Relaxed structures: Pm-3m Sr3SnO(100) on Fm-3m TaN(100)

2 cells of Sr3SnO(100) on 5 of TaN(100), with [01-1] along [01-3]; the film is strained by −4.4% and −4.4% in the plane and +2.9% along its normal. The learned potential PET-MAD placed the film on the substrate, for up to three pairs of terminations. DFT then relaxed up to 6 Å on each side of the interface, with the rest of the substrate held and the rest of the film rigid, and the same atoms of each slab alone.

The interface (30 N, 6 O, 6 Sn, 18 Sr and 30 Ta atoms), relaxed in r2SCAN+rVV10:
90
Lattice="3.1032 6.2063 0 -6.2063 3.1032 0 0 0 40.96" pbc="T T F"
N -3.381 3.003 6.506
N -0.277 3.003 6.506
N -3.381 6.106 6.506
N -0.277 6.106 6.506
N 2.826 6.106 6.506
Ta -1.831 1.448 6.867
Ta -4.934 4.551 6.867
Ta -1.831 4.551 6.867
Ta 1.272 4.551 6.867
Ta -1.831 7.654 6.867
Ta -3.341 3.025 8.793
Ta -0.238 3.025 8.793
Ta -3.341 6.128 8.793
Ta -0.238 6.128 8.793
Ta 2.865 6.128 8.793
N -1.789 1.476 9.044
N -4.892 4.58 9.044
N -1.789 4.58 9.044
N 1.314 4.58 9.044
N -1.789 7.683 9.044
N -3.404 3.011 11.048
N -0.301 3.011 11.048
N -3.404 6.114 11.048
N -0.301 6.114 11.048
N 2.802 6.114 11.048
Ta -1.844 1.462 11.259
Ta -4.947 4.565 11.259
Ta -1.844 4.565 11.259
Ta 1.259 4.565 11.259
Ta -1.844 7.668 11.259
Ta 0.005 0.127 13.244
Ta -3.094 3.219 13.24
Ta 0 3.242 13.243
Ta -3.105 6.349 13.24
Ta -0.002 6.329 13.249
N -4.665 4.775 13.538
N -1.564 1.67 13.591
N -1.572 4.768 13.585
N 1.532 4.767 13.621
N -1.568 7.876 13.599
N -0.093 0.103 15.52
N -0.052 3.137 15.526
N -3.22 3.173 15.509
N -3.165 6.232 15.515
N -0.088 6.265 15.502
Ta -4.739 4.685 15.737
Ta -1.696 1.607 15.795
Ta -1.608 4.691 15.794
Ta 1.461 4.731 15.817
Ta -1.642 7.801 15.803
Ta -3.027 3.142 17.748
Ta 2.995 6.163 17.728
Ta -3.215 6.36 17.692
Ta -0.12 3.242 17.769
N -4.724 4.721 17.914
N -1.526 1.608 18.094
N -1.692 4.79 18.12
Ta -0.062 6.259 18.072
N -1.591 7.864 18.125
N 1.502 4.675 18.248
O -0.061 6.31 20.159
Sr -0.923 1.337 20.691
Sr -4.375 2.351 20.701
Sr -2.285 5.081 20.692
Sr 1.129 4.078 20.819
O -4.698 4.776 21.109
Sn -1.581 3.224 23.489
Sr -4.69 4.753 23.479
Sr -0.048 6.342 23.519
Sn -3.144 7.875 23.494
Sr -0.815 0.896 26.112
Sr -3.918 2.448 26.112
Sr 0.737 3.999 26.112
O -4.693 4.775 26.112
Sr -2.366 5.551 26.112
O -0.039 6.326 26.112
Sn -1.59 3.223 28.753
Sr -4.693 4.775 28.753
Sr -0.039 6.326 28.753
Sn -3.142 7.878 28.753
O -4.7 4.771 31.328
O -0.045 6.323 31.328
Sr -0.822 0.896 31.448
Sr -3.929 2.445 31.446
Sr 0.725 3.996 31.446
Sr -2.373 5.551 31.448
Sn -1.599 3.219 33.952
Sn -3.151 7.874 33.952
Sr -4.701 4.774 34.447
Sr -0.046 6.326 34.447

The strained slab of Pm-3m Sr3SnO(100) alone (6 O, 6 Sn and 18 Sr atoms), relaxed in r2SCAN+rVV10:
30
Lattice="3.1032 6.2063 0 -6.2063 3.1032 0 0 0 26.88" pbc="T T F"
Sr -4.083 2.303 6.634
Sr 0.577 3.857 6.632
Sr -0.977 0.755 6.657
Sr -2.527 5.405 6.66
O -4.855 4.631 6.834
O -0.2 6.183 6.834
Sn -1.75 3.081 9.255
Sr -4.854 4.632 9.308
Sr -0.198 6.183 9.308
Sn -3.303 7.735 9.254
Sr -0.974 0.755 11.949
Sr -4.077 2.306 11.949
Sr 0.577 3.858 11.949
O -4.853 4.634 11.949
Sr -2.526 5.409 11.949
O -0.199 6.185 11.949
Sn -1.75 3.082 14.589
Sr -4.853 4.634 14.589
Sr -0.199 6.185 14.589
Sn -3.302 7.737 14.589
O -4.86 4.63 17.165
O -0.205 6.182 17.165
Sr -0.982 0.755 17.285
Sr -4.089 2.303 17.283
Sr 0.565 3.855 17.283
Sr -2.533 5.41 17.285
Sn -1.759 3.078 19.788
Sn -3.311 7.733 19.788
Sr -4.861 4.633 20.284
Sr -0.206 6.184 20.284

The interface (30 N, 6 O, 6 Sn, 18 Sr and 30 Ta atoms), relaxed in r2SCAN+rVV10:
90
Lattice="3.1032 6.2063 0 -6.2063 3.1032 0 0 0 40.96" pbc="T T F"
N -3.381 3.003 6.787
N -0.277 3.003 6.787
N -3.381 6.106 6.787
N -0.277 6.106 6.787
N 2.826 6.106 6.787
Ta -1.831 1.448 7.148
Ta -4.934 4.551 7.148
Ta -1.831 4.551 7.148
Ta 1.272 4.551 7.148
Ta -1.831 7.654 7.148
Ta -3.341 3.025 9.074
Ta -0.238 3.025 9.074
Ta -3.341 6.128 9.074
Ta -0.238 6.128 9.074
Ta 2.865 6.128 9.074
N -1.789 1.476 9.325
N -4.892 4.58 9.325
N -1.789 4.58 9.325
N 1.314 4.58 9.325
N -1.789 7.683 9.325
N -3.404 3.011 11.329
N -0.301 3.011 11.329
N -3.404 6.114 11.329
N -0.301 6.114 11.329
N 2.802 6.114 11.329
Ta -1.844 1.462 11.54
Ta -4.947 4.565 11.54
Ta -1.844 4.565 11.54
Ta 1.259 4.565 11.54
Ta -1.844 7.668 11.54
Ta -0.001 0.103 13.532
Ta -3.12 3.19 13.536
Ta 0.02 3.206 13.524
Ta -3.114 6.303 13.539
Ta -0.004 6.319 13.53
N -1.548 1.657 13.802
N -4.672 4.743 13.838
N -1.565 4.737 13.809
N 1.536 4.762 13.814
N -1.576 7.849 13.825
N -0.125 0.16 15.786
N -3.298 3.108 15.793
N 0.044 3.184 15.806
N -3.127 6.123 15.812
N -0.075 6.253 15.795
Ta -1.625 1.74 15.991
Ta -1.66 4.55 15.998
Ta 1.626 4.644 15.997
Ta -1.777 7.817 16.007
Ta -4.745 4.662 16.1
Ta 0.03 6.259 17.822
Ta -0.261 3.125 18.104
Ta -2.998 3.151 18.131
Ta -3.184 6.412 18.124
Ta -3.132 9.159 18.118
N -1.549 1.44 18.179
N 1.338 4.657 18.182
N -1.599 4.87 18.159
N -1.43 7.786 18.178
N -4.706 4.694 18.251
Sr -4.791 4.699 20.817
Sr -0.267 6.242 20.919
Sn -3.277 7.816 20.946
Sn -1.728 3.117 20.954
Sr -0.89 0.622 23.499
Sr -3.86 2.445 23.542
Sr 0.395 3.853 23.518
O -4.836 4.702 23.547
O -0.189 6.249 23.529
Sr -2.584 5.677 23.555
Sn -1.735 3.15 26.15
Sr -4.839 4.702 26.15
Sr -0.184 6.253 26.15
Sn -3.287 7.805 26.15
Sr -0.96 0.823 28.791
Sr -4.063 2.374 28.791
Sr 0.592 3.926 28.791
O -4.839 4.702 28.791
Sr -2.511 5.478 28.791
O -0.184 6.253 28.791
Sr -4.838 4.698 31.439
Sr -0.184 6.249 31.439
Sn -1.733 3.147 31.51
Sn -3.285 7.802 31.51
O -4.843 4.693 33.92
O -0.188 6.245 33.92
Sr -0.964 0.816 34.122
Sr -4.07 2.368 34.127
Sr 0.585 3.919 34.127
Sr -2.515 5.471 34.122

The strained slab of Pm-3m Sr3SnO(100) alone (6 O, 6 Sn and 18 Sr atoms), relaxed in r2SCAN+rVV10:
30
Lattice="3.1032 6.2063 0 -6.2063 3.1032 0 0 0 26.88" pbc="T T F"
Sr -4.952 4.656 6.508
Sr -0.297 6.207 6.516
Sn -1.848 3.103 7.091
Sn -3.4 7.758 7.091
Sr -1.071 0.776 9.62
Sr -4.175 2.328 9.619
Sr 0.48 3.879 9.619
Sr -2.624 5.431 9.619
O -4.951 4.656 9.787
O -0.296 6.207 9.783
Sn -1.846 3.105 12.301
Sr -4.949 4.656 12.301
Sr -0.295 6.208 12.301
Sn -3.398 7.76 12.301
Sr -1.07 0.777 14.941
Sr -4.174 2.329 14.941
Sr 0.481 3.881 14.941
O -4.949 4.656 14.941
Sr -2.622 5.432 14.941
O -0.295 6.208 14.941
Sr -4.949 4.652 17.59
Sr -0.295 6.204 17.59
Sn -1.844 3.102 17.661
Sn -3.395 7.756 17.661
O -4.954 4.648 20.071
O -0.299 6.199 20.071
Sr -1.074 0.771 20.272
Sr -4.18 2.322 20.278
Sr 0.474 3.874 20.278
Sr -2.626 5.425 20.272
